Relaxed crystal structures

Cs3Na2I5 (Immm), relaxed in r2SCAN+rVV10:
{"group": "Immm", "cell": {"a": 4.676, "b": 6.365, "c": 29.237}, "sites": [["Cs", "2a", 0, 0, 0], ["Cs", "4j", 0.5, 0, 0.3899], ["Na", "4j", 0.5, 0, 0.2141], ["I", "2c", 0.5, 0.5, 0], ["I", "4i", 0, 0, 0.2836], ["I", "4j", 0.5, 0, 0.1087]]}

Cs12S3I5 (P-62m), relaxed in r2SCAN+rVV10:
{"group": "P-62m", "cell": {"a": 15.463, "c": 5.3}, "sites": [["Cs", "3f", 0.1874, 0, 0], ["Cs", "3f", 0.4647, 0, 0], ["Cs", "6k", 0.2003, 0.7546, 0.5], ["S", "3g", 0.3359, 0, 0.5], ["I", "2c", "1/3", "2/3", 0], ["I", "3f", 0.7102, 0, 0]]}

Cs3Sn2I7 (I4/mmm), relaxed in r2SCAN+rVV10:
{"group": "I4/mmm", "cell": {"a": 6.152, "c": 31.182}, "sites": [["Cs", "2a", 0, 0, 0], ["Cs", "4e", 0, 0, 0.178], ["Sn", "4e", 0, 0, 0.3985], ["I", "2b", 0, 0, 0.5], ["I", "4e", 0, 0, 0.2995], ["I", "8g", 0, 0.5, 0.0955]]}

Cs3Sn2I7 (I4/mmm), relaxed in PBE0:
{"group": "I4/mmm", "cell": {"a": 6.226, "c": 31.722}, "sites": [["Cs", "2a", 0, 0, 0], ["Cs", "4e", 0, 0, 0.1797], ["Sn", "4e", 0, 0, 0.399], ["I", "2b", 0, 0, 0.5], ["I", "4e", 0, 0, 0.3015], ["I", "8g", 0, 0.5, 0.0977]]}

CsHgI3 (C2/m), relaxed in r2SCAN+rVV10:
{"group": "C2/m", "cell": {"a": 13.457, "b": 11.331, "c": 5.95, "beta": 89.32}, "sites": [["Cs", "4i", 0.1941, 0, 0.7683], ["Hg", "4g", 0, 0.3248, 0], ["I", "4i", 0.3883, 0, 0.2557], ["I", "8j", 0.1331, 0.2082, 0.2678]]}

CsHgI3 (Pmma), relaxed in r2SCAN+rVV10:
{"group": "Pmma", "cell": {"a": 9.582, "b": 4.609, "c": 9.969}, "sites": [["Cs", "2e", 0.25, 0, 0.0337], ["Hg", "2f", 0.25, 0.5, 0.6153], ["I", "2e", 0.25, 0, 0.4509], ["I", "4j", 0.0237, 0.5, 0.7967]]}

Cs12S3I5 (P-1), relaxed in r2SCAN+rVV10:
{"group": "P-1", "cell": {"a": 9.839, "b": 12.861, "c": 8.74, "alpha": 91.31, "beta": 90.83, "gamma": 87.81}, "sites": [["I", "1b", 0, 0, 0.5], ["S", "1d", 0.5, 0, 0], ["S", "1g", 0, 0.5, 0.5], ["S", "1e", 0.5, 0.5, 0], ["I", "2i", 0.0942, 0.2367, 0.9467], ["I", "2i", 0.6049, 0.2347, 0.5411], ["Cs", "2i", 0.4569, 0.2564, 0.1237], ["Cs", "2i", 0.9505, 0.2708, 0.3534], ["Cs", "2i", 0.3365, 0.0555, 0.6817], ["Cs", "2i", 0.7958, 0.0531, 0.8545], ["Cs", "2i", 0.3035, 0.4283, 0.6908], ["Cs", "2i", 0.7998, 0.4369, 0.8069]]}
